Relaxed structures from a DFT study of Er on In's site in InAl7N8 (Cm)

They can include metastable forms and reference structures, such as a clean host or a free molecule. Learned potentials proposed many of the starting structures, and made any amorphous part.

A periodic cell (Al28ErIn3N32), relaxed in r2SCAN:
64
Lattice="-5.0701 6.3149 5.4776 5.0701 6.3149 -5.4776 -5.1002 6.3149 -5.4806" pbc="T T T"
Al -0.037 11.016 -8.194
N -0.739 9.458 -7.43
Al -2.626 9.467 -7.303
Al -2.513 12.63 -7.304
N -0.592 12.63 -7.303
Al -2.625 15.792 -7.302
N -2.952 6.315 -5.472
N -3.169 9.47 -5.45
In 0.004 9.465 -5.489
N 2.109 9.478 -5.473
In -5.081 12.629 -5.492
N -2.972 12.63 -5.472
N -3.169 15.79 -5.45
Al -0.032 6.315 -5.438
N 1.951 6.314 -5.45
Al -5.124 9.486 -5.433
Al -0.036 12.63 -5.449
Al -5.124 15.772 -5.432
N -0.653 7.787 -4.457
Al -2.532 7.89 -4.523
Al 2.533 7.914 -4.507
N -5.756 10.955 -4.468
Al -2.545 11.05 -4.528
N -0.668 11.154 -4.489
Al -2.545 14.21 -4.528
N -5.757 14.303 -4.468
N -5.769 8.043 -4.443
N -5.769 17.216 -4.444
N -3.186 4.718 -2.714
Al -0.016 4.752 -2.715
N 1.896 4.753 -2.702
Al -5.107 7.929 -2.715
N -3.186 7.912 -2.714
Al -0.016 7.878 -2.715
N 1.896 7.877 -2.702
Al -5.104 11.034 -2.728
N -3.192 11.026 -2.721
Al -0.025 11.07 -2.748
Al -5.104 14.225 -2.728
N -3.192 14.234 -2.721
N -0.722 6.315 -1.961
N -5.809 9.487 -1.952
N -0.745 12.629 -2.021
Al -2.615 12.63 -1.854
Al -2.501 3.157 -1.827
N -0.579 3.152 -1.813
Al -2.611 6.315 -1.825
Al -2.501 9.472 -1.827
N -0.578 9.478 -1.813
Al -7.569 12.63 -1.825
N -5.649 12.629 -1.82
N -3.156 6.315 0.026
In -5.066 9.479 -0.012
N -2.96 9.466 0.005
Er -0.025 12.632 -0.011
Al -2.533 4.74 0.954
N -5.738 7.791 0.99
Al -2.534 7.889 0.954
Al -2.536 11.03 0.971
Al -7.601 11.054 0.955
N -5.722 11.158 1.021
Al -5.095 7.875 2.731
N -3.175 4.758 2.765
N -3.175 7.872 2.765

A periodic cell (Al28ErIn3N32, charge +2), relaxed in r2SCAN:
64
Lattice="-5.0701 6.3149 5.4776 5.0701 6.3149 -5.4776 -5.1002 6.3149 -5.4806" pbc="T T T"
Al -0.046 11.031 -8.167
N -0.746 9.468 -7.417
Al -2.636 9.483 -7.294
Al -2.52 12.634 -7.301
N -0.597 12.634 -7.29
Al -2.636 15.786 -7.295
N -2.814 6.319 -5.476
Al -0.693 6.319 -5.454
N 2.287 6.319 -5.469
N -3.188 9.491 -5.451
In 0.018 9.461 -5.487
N 2.122 9.474 -5.453
In -5.09 12.634 -5.484
N -2.976 12.635 -5.471
N -3.189 15.778 -5.452
Al -5.132 9.512 -5.436
Al -0.039 12.634 -5.442
Al -5.132 15.756 -5.436
Al 2.579 7.925 -4.49
Al -2.592 7.972 -4.48
N -5.767 10.962 -4.462
Al -2.564 11.059 -4.529
N -0.678 11.156 -4.484
Al -2.564 14.211 -4.529
N -5.767 14.306 -4.462
N -0.696 7.832 -4.433
N -5.704 8.036 -4.447
N -5.703 17.233 -4.448
Al -0.03 11.024 -2.754
N -3.194 4.717 -2.687
Al -0.015 4.766 -2.709
N 1.901 4.761 -2.709
Al -5.116 7.922 -2.689
N -3.194 7.923 -2.688
Al -0.015 7.873 -2.708
N 1.901 7.878 -2.709
Al -5.111 11.031 -2.728
N -3.202 11.028 -2.721
Al -5.112 14.238 -2.727
N -3.202 14.241 -2.721
N -0.751 12.634 -2.073
N -0.724 6.32 -1.956
N -5.816 9.485 -1.939
Al -7.614 12.635 -1.912
Al -2.636 12.635 -1.887
Al -2.507 3.151 -1.813
N -0.585 3.166 -1.804
Al -2.614 6.32 -1.807
Al -2.507 9.488 -1.813
N -0.585 9.473 -1.804
N -5.688 12.634 -1.848
N -3.167 6.319 0.036
In -5.052 9.492 -0.009
N -2.948 9.48 0.025
Al -2.539 4.75 0.952
N -5.748 7.798 0.994
Al -2.539 7.889 0.952
Al -7.662 10.981 0.998
Al -2.491 11.029 0.988
N -5.766 11.122 1.045
Al -5.1 7.93 2.724
N -3.191 4.747 2.764
N -3.191 7.892 2.764
Er -5.047 6.32 5.433

A periodic cell (Al28ErIn3N32, charge +1, atomic moments summing to 0.7 μB), relaxed in r2SCAN:
64
Lattice="-5.0701 6.3149 5.4776 5.0701 6.3149 -5.4776 -5.1002 6.3149 -5.4806" pbc="T T T"
Al -0.045 11.026 -8.17
N -0.749 9.461 -7.424
Al -2.634 9.476 -7.299
Al -2.517 12.634 -7.304
N -0.6 12.634 -7.293
Al -2.634 15.793 -7.299
N -2.791 6.32 -5.475
Al -0.722 6.319 -5.452
N 2.248 6.32 -5.454
N -3.19 9.488 -5.452
In 0.015 9.47 -5.491
N 2.114 9.475 -5.462
In -5.092 12.634 -5.488
N -2.984 12.634 -5.477
N -3.19 15.781 -5.452
Al -5.135 9.506 -5.438
Al -0.044 12.634 -5.441
Al -5.135 15.762 -5.439
Al 2.581 7.946 -4.483
Al -2.575 7.978 -4.471
N -5.769 10.961 -4.464
Al -2.554 11.064 -4.533
N -0.678 11.154 -4.486
Al -2.554 14.205 -4.533
N -5.769 14.308 -4.464
N -0.693 7.833 -4.433
N -5.72 8.037 -4.444
N -5.721 17.232 -4.445
Al -0.042 11.052 -2.75
N -3.201 4.716 -2.687
Al -0.014 4.762 -2.71
N 1.897 4.757 -2.709
Al -5.115 7.928 -2.692
N -3.201 7.924 -2.687
Al -0.013 7.877 -2.71
N 1.897 7.882 -2.708
Al -5.107 11.031 -2.731
N -3.198 11.033 -2.721
Al -5.107 14.237 -2.731
N -3.198 14.236 -2.721
N -0.726 6.319 -1.962
N -0.733 12.634 -2.007
N -5.819 9.493 -1.947
Al -7.609 12.634 -1.921
Al -2.604 12.635 -1.889
Al -2.503 3.152 -1.813
N -0.584 3.162 -1.81
Al -2.613 6.32 -1.813
Al -2.503 9.487 -1.813
N -0.584 9.477 -1.811
N -5.686 12.634 -1.849
N -3.166 6.32 0.031
In -5.056 9.484 -0.014
N -2.957 9.479 0.016
Er -10.106 12.634 -0.019
Al -2.541 4.746 0.948
Al -2.541 7.894 0.948
N -5.748 7.799 0.991
Al -7.646 10.975 1.007
Al -2.489 11.008 0.994
N -5.764 11.121 1.044
Al -5.112 7.901 2.727
N -3.198 4.752 2.76
N -3.198 7.887 2.76

A periodic cell (Al56ErIn7N64), relaxed in r2SCAN:
128
Lattice="-10.1702 -6.3149 -0.003 10.1702 -6.3149 0.003 0.0301 -6.3149 10.9582" pbc="T T T"
N -2.968 -9.466 0.004
Al -0.026 -9.454 0.048
N 1.932 -9.47 0.029
N -8.031 -6.315 0.003
Al -5.117 -6.315 0.037
N -3.162 -6.315 0.025
N 2.127 -6.315 0.007
Al 5.085 -6.315 0.038
N 7.056 -6.315 0.028
N -2.968 -3.164 0.005
Al -0.026 -3.176 0.049
N 1.931 -3.159 0.029
Al 2.56 -11.053 0.959
Al -2.537 -11.029 0.969
N -0.67 -10.902 1.04
N -0.659 -7.991 1.018
Al -7.609 -7.892 0.957
Al -2.537 -7.889 0.956
Al 2.558 -7.89 0.957
Al 7.633 -7.916 0.973
N -5.734 -7.786 1.02
N 4.44 -7.777 1.016
N 4.439 -4.852 1.016
N -5.735 -4.844 1.02
Al -2.538 -4.741 0.956
Al 2.558 -4.739 0.957
N -0.659 -4.64 1.018
N -0.67 -1.727 1.04
N -3.179 -11.067 2.771
Al 5.082 -11.068 2.763
Al -0.01 -11.019 2.769
N 1.908 -11.033 2.768
N -8.263 -7.912 2.765
Al -5.087 -7.876 2.76
N -3.173 -7.876 2.766
Al -0.006 -7.909 2.758
N 1.912 -7.911 2.764
Al 5.079 -7.876 2.762
N 6.992 -7.877 2.774
N -3.174 -4.755 2.766
Al 5.079 -4.753 2.762
Al -0.006 -4.721 2.759
N 1.912 -4.719 2.764
Al -0.011 -1.61 2.769
N -0.706 -9.463 3.536
N -5.792 -6.315 3.524
N 4.378 -6.315 3.527
N -0.706 -3.167 3.535
Al -2.49 -12.629 3.655
N -0.569 -12.629 3.667
Al 2.488 -12.63 3.656
Al -7.574 -9.472 3.653
N -5.654 -9.473 3.665
Al -2.594 -9.47 3.658
Al 2.596 -9.472 3.656
N 4.516 -9.471 3.667
Al 7.576 -9.475 3.661
Al -2.487 -6.315 3.655
N -0.567 -6.315 3.664
Al 2.49 -6.315 3.655
In -5.06 -12.63 5.478
N -2.949 -12.63 5.486
Al -0.006 -12.629 5.519
N 1.945 -12.63 5.509
In -10.14 -9.466 5.475
N -8.031 -9.471 5.485
Al -5.093 -9.472 5.515
N -3.142 -9.475 5.507
In 0.031 -9.479 5.479
N 2.14 -9.473 5.488
Al 5.077 -9.472 5.518
N 7.028 -9.47 5.509
In -5.062 -6.315 5.478
N -2.951 -6.315 5.486
Al -0.007 -6.315 5.509
N 1.946 -6.315 5.507
Al -2.519 -14.207 6.436
Al 2.566 -14.209 6.437
Al -7.604 -11.05 6.433
Al -2.519 -11.053 6.436
Al 2.567 -11.05 6.437
Al 7.65 -11.049 6.433
Al -2.52 -7.895 6.43
Al 2.566 -7.894 6.436
N -0.64 -14.094 6.497
N -0.641 -11.165 6.497
N -5.726 -10.938 6.493
N 4.443 -10.939 6.496
N -5.727 -8.006 6.493
N 4.444 -8.006 6.496
N -0.642 -7.788 6.473
N -0.643 -4.842 6.474
N -3.159 -14.227 8.242
Al 0.01 -14.189 8.238
N 1.926 -14.189 8.245
N -8.25 -11.07 8.241
Al 0.009 -11.07 8.238
N 1.925 -11.071 8.245
Al -5.073 -11.032 8.233
N -3.159 -11.033 8.243
Al 5.092 -11.029 8.236
N 7.004 -11.026 8.24
Al -5.078 -7.915 8.233
N -3.166 -7.919 8.237
Al 0.001 -7.877 8.21
N 1.921 -7.875 8.244
Al 5.097 -7.912 8.236
Al 0.001 -4.753 8.211
N -0.716 -6.315 8.942
N -0.693 -12.63 9.005
N -5.78 -9.474 9.001
N 4.39 -9.47 9.004
Al -2.476 -15.786 9.133
N -0.552 -15.79 9.145
Al 2.501 -15.788 9.133
Al -7.547 -12.63 9.131
N -5.631 -12.629 9.136
Al -2.583 -12.63 9.133
Al 2.617 -12.63 9.136
N 4.541 -12.629 9.147
Al 7.584 -12.63 9.106
Al -2.476 -9.473 9.133
N -0.553 -9.468 9.146
Al 2.501 -9.472 9.133
Er 10.172 -12.629 10.95
In -5.047 -15.786 10.953
In 0.047 -12.63 10.953
In -5.047 -9.474 10.953

A periodic cell (Al28ErIn3N32, charge +1, net moment 1 μB), relaxed in HSE06:
64
Lattice="-5.0701 6.3149 5.4776 5.0701 6.3149 -5.4776 -5.1002 6.3149 -5.4806" pbc="T T T"
Al -0.048 11.021 -8.167
N -0.749 9.457 -7.419
Al -2.635 9.472 -7.297
Al -2.519 12.634 -7.303
N -0.602 12.634 -7.295
Al -2.635 15.797 -7.297
N -2.777 6.32 -5.475
N 2.26 6.319 -5.451
N -3.191 9.489 -5.451
In 0.012 9.468 -5.49
N 2.108 9.475 -5.463
N -2.99 12.634 -5.478
N -3.191 15.78 -5.451
Al -0.747 6.32 -5.45
Al -5.137 9.51 -5.439
Al -0.046 12.634 -5.444
Al -5.137 15.759 -5.438
Al -2.575 7.988 -4.464
Al 2.586 7.958 -4.476
N -5.769 10.966 -4.465
Al -2.554 11.065 -4.536
N -0.678 11.151 -4.493
Al -2.554 14.204 -4.536
N -5.769 14.303 -4.465
N -0.694 7.836 -4.434
N -5.72 8.038 -4.444
N -5.72 17.23 -4.444
Al -0.044 11.055 -2.756
N -3.203 4.713 -2.685
Al -0.015 4.762 -2.71
N 1.898 4.755 -2.707
Al -5.118 7.933 -2.689
N -3.203 7.926 -2.685
Al -0.015 7.877 -2.71
N 1.898 7.884 -2.707
Al -5.108 11.034 -2.729
N -3.195 11.034 -2.722
Al -5.108 14.235 -2.729
N -3.195 14.234 -2.722
N -0.724 6.319 -1.958
N -0.724 12.634 -2.007
N -5.819 9.497 -1.941
Al -7.611 12.634 -1.932
Al -2.592 12.634 -1.899
Al -2.501 3.15 -1.812
N -0.584 3.162 -1.811
Al -2.614 6.319 -1.814
Al -2.501 9.489 -1.812
N -0.584 9.477 -1.811
N -5.689 12.634 -1.847
N -3.166 6.319 0.029
In 0.007 6.32 -0.008
In -5.058 9.486 -0.013
N -2.962 9.479 0.015
Er -10.091 12.634 -0.018
Al -2.543 4.746 0.945
Al -2.543 7.893 0.945
N -5.748 7.803 0.985
Al -7.645 10.966 1.014
Al -2.484 10.995 1.002
N -5.764 11.118 1.044
Al -5.114 7.899 2.722
N -3.197 4.751 2.756
N -3.197 7.888 2.756

A periodic cell (Al28ErIn3N32), relaxed in HSE06:
64
Lattice="-5.0701 6.3149 5.4776 5.0701 6.3149 -5.4776 -5.1002 6.3149 -5.4806" pbc="T T T"
Al -0.038 11.013 -8.191
N -0.737 9.456 -7.423
Al -2.627 9.466 -7.301
Al -2.513 12.63 -7.304
N -0.592 12.63 -7.304
Al -2.627 15.793 -7.301
N -2.944 6.315 -5.472
In 0.004 9.465 -5.489
N 2.104 9.479 -5.473
In -5.08 12.63 -5.492
N -2.977 12.63 -5.473
Al -0.038 12.63 -5.45
Al -0.033 6.315 -5.437
N 1.953 6.315 -5.45
Al -5.125 9.49 -5.432
N -3.169 9.469 -5.449
Al -5.125 15.769 -5.432
N -3.169 15.791 -5.449
N -0.649 7.791 -4.458
Al -2.528 7.892 -4.522
Al 2.531 7.916 -4.507
N -5.755 10.962 -4.47
Al -2.546 11.05 -4.529
N -0.667 11.15 -4.494
Al -2.546 14.21 -4.529
N -5.755 14.298 -4.47
N -5.77 8.049 -4.44
N -5.77 17.21 -4.44
Al -0.026 11.069 -2.752
N -3.186 4.717 -2.714
Al -0.017 4.753 -2.714
N 1.896 4.752 -2.701
Al -5.108 7.931 -2.713
N -3.186 7.913 -2.714
Al -0.017 7.877 -2.714
N 1.896 7.878 -2.701
Al -5.104 11.034 -2.728
N -3.192 11.025 -2.722
Al -5.104 14.225 -2.728
N -3.192 14.234 -2.722
N -0.72 6.315 -1.955
N -0.747 12.63 -2.027
N -5.807 9.488 -1.946
Al -2.618 12.63 -1.855
Al -2.501 3.157 -1.826
N -0.579 3.152 -1.813
Al -2.612 6.315 -1.825
Al -2.5 9.473 -1.826
N -0.578 9.478 -1.813
Al -7.567 12.63 -1.826
N -5.647 12.63 -1.82
N -3.157 6.315 0.026
In -5.066 9.479 -0.011
N -2.966 9.465 0.005
Er -0.026 12.63 -0.011
Al -2.534 4.741 0.953
N -5.737 7.795 0.984
Al -2.534 7.889 0.953
Al -2.538 11.028 0.971
Al -7.598 11.053 0.956
N -5.718 11.153 1.019
Al -5.096 7.875 2.726
N -3.175 4.758 2.764
N -3.175 7.871 2.764

A periodic cell (Al28ErIn3N32, charge +1, net moment 1 μB), relaxed in HSE06:
64
Lattice="-5.0701 6.3149 5.4776 5.0701 6.3149 -5.4776 -5.1002 6.3149 -5.4806" pbc="T T T"
Al -0.024 11.032 -8.194
N -0.731 9.477 -7.424
Al -2.614 9.481 -7.292
Al -2.508 12.63 -7.297
N -0.588 12.63 -7.291
Al -2.614 15.778 -7.292
N -2.99 6.315 -5.47
N 1.979 6.315 -5.461
In 0.006 9.458 -5.491
N 2.107 9.476 -5.464
In -5.077 12.63 -5.481
N -2.973 12.63 -5.465
Al -0.024 12.63 -5.45
Al -0.033 6.315 -5.426
Al -5.109 9.487 -5.423
N -3.161 9.471 -5.445
Al -5.109 15.772 -5.423
N -3.161 15.788 -5.445
N -0.653 7.79 -4.455
Al -2.54 7.888 -4.516
Al 2.544 7.917 -4.499
N -5.743 8.008 -4.459
N -5.752 10.952 -4.467
Al -2.556 11.048 -4.526
N -0.668 11.159 -4.472
Al -2.556 14.211 -4.526
N -5.752 14.307 -4.467
N -5.743 17.251 -4.459
Al 0.027 10.981 -2.776
N -3.178 4.718 -2.706
Al -0.013 4.764 -2.71
N 1.901 4.755 -2.703
Al -5.094 7.912 -2.716
N -3.178 7.912 -2.706
Al -0.013 7.866 -2.71
N 1.901 7.875 -2.703
Al -5.115 11.02 -2.727
N -3.202 11.016 -2.721
Al -5.115 14.24 -2.727
N -3.202 14.243 -2.721
N -0.789 12.63 -2.184
N -0.715 6.315 -1.944
N -5.801 9.468 -1.946
Al -2.732 12.63 -1.871
Al -2.503 3.163 -1.82
N -0.574 3.152 -1.802
Al -2.605 6.315 -1.819
Al -2.503 9.466 -1.82
N -0.574 9.478 -1.802
Al -7.553 12.63 -1.814
N -5.635 12.63 -1.812
Er -0.065 12.63 -0.11
N -3.152 6.315 0.035
In -5.064 9.487 -0.014
N -2.963 9.469 0.014
Al -2.524 4.741 0.952
N -5.738 7.786 1.005
Al -2.524 7.889 0.952
Al -2.527 11.028 0.979
Al -7.611 11.057 0.961
N -5.723 11.155 1.022
Al -5.043 7.964 2.701
N -3.159 4.754 2.776
N -3.159 7.876 2.776

A periodic cell (Al28ErIn3N32, charge +2), relaxed in HSE06:
64
Lattice="-5.0701 6.3149 5.4776 5.0701 6.3149 -5.4776 -5.1002 6.3149 -5.4806" pbc="T T T"
Al -0.043 11.038 -8.159
N -0.75 9.475 -7.417
Al -2.638 9.483 -7.294
Al -2.519 12.634 -7.298
N -0.601 12.634 -7.283
Al -2.638 15.785 -7.294
N -2.769 6.32 -5.473
N -3.188 9.49 -5.452
In 0.016 9.467 -5.488
N 2.109 9.472 -5.455
In -5.097 12.634 -5.481
N -2.991 12.634 -5.473
N -3.188 15.778 -5.452
Al -0.746 6.319 -5.449
Al -5.133 9.516 -5.437
Al -0.038 12.634 -5.436
Al -5.133 15.753 -5.437
N -5.699 8.016 -4.457
Al -2.575 7.989 -4.463
Al 2.594 7.952 -4.482
N -5.773 10.962 -4.461
Al -2.565 11.063 -4.534
N -0.68 11.157 -4.473
Al -2.565 14.205 -4.534
N -5.773 14.307 -4.461
N -5.699 17.252 -4.457
N -0.685 7.838 -4.437
N -3.198 4.716 -2.685
Al -0.013 4.772 -2.71
N 1.902 4.763 -2.717
Al -5.113 7.916 -2.682
N -3.198 7.923 -2.684
Al -0.013 7.867 -2.71
N 1.902 7.877 -2.717
Al -5.117 11.024 -2.73
N -3.211 11.023 -2.727
Al -0.035 11.007 -2.749
Al -5.117 14.244 -2.73
N -3.211 14.246 -2.727
N -0.722 6.319 -1.95
N -0.789 12.634 -2.05
N -5.82 9.479 -1.939
Al -7.605 12.634 -1.928
Al -2.669 12.635 -1.928
Al -2.509 3.153 -1.81
N -0.587 3.171 -1.803
Al -2.61 6.319 -1.808
Al -2.509 9.487 -1.81
N -0.588 9.468 -1.802
N -5.683 12.634 -1.847
Er -10.081 12.634 -0.057
N -3.167 6.32 0.036
In -5.054 9.487 -0.011
N -2.961 9.482 0.022
N -2.731 12.634 -0.013
Al -2.543 4.748 0.948
Al -2.543 7.891 0.948
N -5.75 7.797 1.005
Al -7.645 10.965 1.014
Al -2.476 11.002 0.996
N -5.755 11.116 1.041
Al -5.105 7.947 2.728
N -3.201 4.75 2.767
N -3.201 7.889 2.767

A periodic cell (Al28ErIn3N32, charge +1, net moment 1 μB), relaxed in DD-RSH-CAM:
64
Lattice="-5.0701 6.3149 5.4776 5.0701 6.3149 -5.4776 -5.1002 6.3149 -5.4806" pbc="T T T"
Al -0.048 11.017 -8.167
N -0.748 9.454 -7.42
Al -2.634 9.47 -7.297
Al -2.518 12.634 -7.304
N -0.602 12.634 -7.297
Al -2.634 15.798 -7.297
N -2.774 6.32 -5.475
N -3.19 9.489 -5.451
In 0.008 9.465 -5.489
N 2.108 9.475 -5.462
N -2.989 12.634 -5.479
N -3.19 15.78 -5.451
Al -0.775 6.32 -5.448
N 2.273 6.319 -5.449
Al -5.137 9.512 -5.436
Al -0.048 12.634 -5.443
Al -5.137 15.757 -5.436
Al -2.574 7.991 -4.46
Al 2.594 7.969 -4.47
N -5.769 10.966 -4.463
Al -2.552 11.067 -4.538
N -0.678 11.152 -4.494
Al -2.552 14.201 -4.538
N -5.768 14.303 -4.463
N -0.7 7.832 -4.433
N -5.72 8.046 -4.44
N -5.72 17.222 -4.44
Al -0.044 11.058 -2.76
N -3.203 4.712 -2.683
Al -0.017 4.763 -2.713
N 1.897 4.753 -2.707
Al -5.118 7.937 -2.689
N -3.203 7.927 -2.683
Al -0.017 7.876 -2.713
N 1.897 7.886 -2.707
Al -5.109 11.035 -2.729
N -3.195 11.037 -2.723
Al -5.109 14.234 -2.729
N -3.195 14.232 -2.723
N -0.724 6.32 -1.961
N -0.718 12.634 -2.013
N -5.819 9.499 -1.942
Al -7.611 12.634 -1.936
Al -2.579 12.634 -1.909
Al -2.5 3.148 -1.81
N -0.585 3.162 -1.812
Al -2.613 6.319 -1.815
Al -2.501 9.491 -1.81
N -0.585 9.477 -1.812
N -5.694 12.634 -1.844
N -3.164 6.319 0.029
In 0.005 6.32 -0.008
In -5.062 9.489 -0.011
N -2.962 9.479 0.016
Er -10.095 12.634 -0.016
Al -2.541 4.746 0.945
Al -2.541 7.893 0.945
N -5.748 7.802 0.983
Al -7.644 10.963 1.017
Al -2.476 10.985 1.008
N -5.769 11.122 1.045
Al -5.113 7.896 2.718
N -3.197 4.751 2.754
N -3.197 7.888 2.754

A periodic cell (Al28ErIn3N32), relaxed in DD-RSH-CAM:
64
Lattice="-5.0701 6.3149 5.4776 5.0701 6.3149 -5.4776 -5.1002 6.3149 -5.4806" pbc="T T T"
Al -0.039 11.011 -8.191
N -0.737 9.456 -7.425
Al -2.626 9.466 -7.302
Al -2.513 12.63 -7.303
N -0.593 12.63 -7.304
Al -2.625 15.794 -7.302
N -2.937 6.315 -5.472
In 0.002 9.466 -5.488
N 2.104 9.479 -5.473
In -5.083 12.63 -5.491
N -2.977 12.63 -5.473
Al -0.035 6.315 -5.435
N 1.954 6.315 -5.45
Al -5.126 9.491 -5.429
N -3.167 9.469 -5.449
Al -0.038 12.63 -5.449
Al -5.126 15.768 -5.429
N -3.168 15.791 -5.449
N -0.648 7.79 -4.457
Al -2.525 7.89 -4.521
Al 2.532 7.919 -4.506
N -5.756 10.96 -4.469
Al -2.544 11.052 -4.53
N -0.667 11.152 -4.493
Al -2.544 14.208 -4.53
N -5.756 14.299 -4.469
N -5.773 8.054 -4.437
N -5.772 17.206 -4.437
Al -0.028 11.071 -2.754
N -3.186 4.717 -2.714
Al -0.017 4.754 -2.714
N 1.896 4.751 -2.701
Al -5.109 7.933 -2.714
N -3.186 7.912 -2.714
Al -0.017 7.876 -2.714
N 1.895 7.879 -2.701
Al -5.105 11.033 -2.73
N -3.192 11.025 -2.723
Al -5.105 14.226 -2.729
N -3.192 14.234 -2.723
N -0.72 6.315 -1.957
N -0.749 12.63 -2.032
N -5.807 9.489 -1.947
Al -2.618 12.63 -1.858
Al -2.501 3.156 -1.825
N -0.58 3.152 -1.813
Al -2.611 6.315 -1.826
Al -2.501 9.473 -1.825
N -0.58 9.479 -1.813
Al -7.564 12.63 -1.826
N -5.647 12.63 -1.821
N -3.155 6.315 0.026
In -5.068 9.479 -0.011
N -2.966 9.465 0.005
Er -0.027 12.63 -0.011
Al -2.532 4.739 0.953
N -5.737 7.793 0.985
Al -2.533 7.891 0.953
Al -2.538 11.025 0.972
Al -7.594 11.054 0.957
N -5.717 11.155 1.021
Al -5.098 7.874 2.724
N -3.175 4.758 2.764
N -3.175 7.872 2.764

A periodic cell (Al28ErIn3N32, charge +1, net moment 1 μB), relaxed in DD-RSH-CAM:
64
Lattice="-5.0701 6.3149 5.4776 5.0701 6.3149 -5.4776 -5.1002 6.3149 -5.4806" pbc="T T T"
Al -0.025 11.031 -8.193
N -0.731 9.476 -7.427
Al -2.612 9.482 -7.292
Al -2.507 12.63 -7.297
N -0.587 12.63 -7.29
Al -2.612 15.778 -7.292
N -2.982 6.315 -5.469
N 1.978 6.315 -5.461
In 0.002 9.461 -5.492
N 2.107 9.476 -5.464
In -5.079 12.63 -5.482
N -2.972 12.63 -5.466
Al -0.039 6.315 -5.425
Al -5.109 9.488 -5.42
N -3.159 9.473 -5.444
Al -0.025 12.63 -5.446
Al -5.109 15.771 -5.42
N -3.159 15.787 -5.444
N -0.652 7.79 -4.454
Al -2.536 7.888 -4.515
Al 2.544 7.92 -4.499
N -5.744 8.013 -4.456
N -5.753 10.951 -4.467
Al -2.552 11.051 -4.526
N -0.667 11.161 -4.469
Al -2.552 14.208 -4.526
N -5.753 14.308 -4.467
N -5.744 17.247 -4.457
Al 0.028 10.975 -2.781
N -3.178 4.718 -2.706
Al -0.013 4.766 -2.711
N 1.901 4.754 -2.704
Al -5.095 7.914 -2.716
N -3.178 7.912 -2.706
Al -0.013 7.864 -2.711
N 1.901 7.875 -2.704
Al -5.117 11.018 -2.73
N -3.204 11.017 -2.721
Al -5.117 14.242 -2.73
N -3.204 14.242 -2.721
N -0.795 12.63 -2.187
N -0.714 6.315 -1.947
N -5.802 9.469 -1.949
Al -2.746 12.63 -1.869
Al -2.503 3.163 -1.819
N -0.575 3.152 -1.802
Al -2.603 6.315 -1.82
Al -2.503 9.467 -1.819
N -0.575 9.477 -1.802
Al -7.551 12.63 -1.814
N -5.635 12.63 -1.814
Er -0.063 12.63 -0.106
N -3.15 6.315 0.035
In -5.068 9.484 -0.014
N -2.963 9.469 0.014
Al -2.523 4.739 0.951
N -5.737 7.784 1.008
Al -2.523 7.891 0.951
Al -2.526 11.025 0.978
Al -7.606 11.057 0.962
N -5.722 11.155 1.024
Al -5.042 7.97 2.697
N -3.16 4.753 2.776
N -3.16 7.877 2.776

A periodic cell (Al28ErIn3N32, charge +2), relaxed in DD-RSH-CAM:
64
Lattice="-5.0701 6.3149 5.4776 5.0701 6.3149 -5.4776 -5.1002 6.3149 -5.4806" pbc="T T T"
Al -0.041 11.033 -8.158
N -0.751 9.473 -7.418
Al -2.635 9.483 -7.295
Al -2.517 12.634 -7.301
N -0.601 12.634 -7.283
Al -2.635 15.786 -7.295
N -2.745 6.32 -5.471
N -3.185 9.492 -5.453
In 0.011 9.467 -5.486
N 2.109 9.471 -5.456
N -2.992 12.634 -5.476
N -3.185 15.777 -5.452
Al -0.773 6.319 -5.445
Al -5.13 9.518 -5.434
Al -0.041 12.634 -5.433
Al -5.13 15.751 -5.434
N -5.696 8.018 -4.456
Al -2.568 7.998 -4.455
Al 2.611 7.966 -4.48
N -5.777 10.96 -4.461
Al -2.562 11.065 -4.537
N -0.681 11.16 -4.467
Al -2.562 14.203 -4.537
N -5.777 14.309 -4.461
N -5.696 17.251 -4.455
N -0.689 7.836 -4.434
N -3.199 4.716 -2.682
Al -0.013 4.774 -2.713
N 1.904 4.762 -2.724
Al -5.111 7.921 -2.68
N -3.2 7.923 -2.681
Al -0.013 7.865 -2.713
N 1.903 7.878 -2.724
Al -5.12 11.022 -2.732
N -3.216 11.023 -2.732
Al -0.041 11.004 -2.748
Al -5.12 14.246 -2.732
N -3.216 14.247 -2.732
N -0.72 6.319 -1.953
Al -2.68 12.635 -1.951
N -0.81 12.634 -2.028
N -5.821 9.48 -1.941
Al -7.603 12.634 -1.935
Al -2.509 3.153 -1.808
N -0.589 3.172 -1.802
Al -2.607 6.319 -1.809
Al -2.51 9.487 -1.808
N -0.589 9.467 -1.802
N -5.688 12.634 -1.847
N -3.168 6.32 0.035
In -0.001 6.319 0.001
In -5.059 9.487 -0.009
N -2.961 9.483 0.021
Er -10.059 12.634 -0.048
N -2.716 12.634 -0.03
Al -2.545 4.747 0.946
Al -2.545 7.892 0.946
N -5.751 7.794 1.01
Al -7.638 10.957 1.022
Al -2.459 10.988 0.998
N -5.759 11.118 1.044
Al -5.111 7.949 2.73
N -3.208 4.752 2.768
N -3.207 7.887 2.769
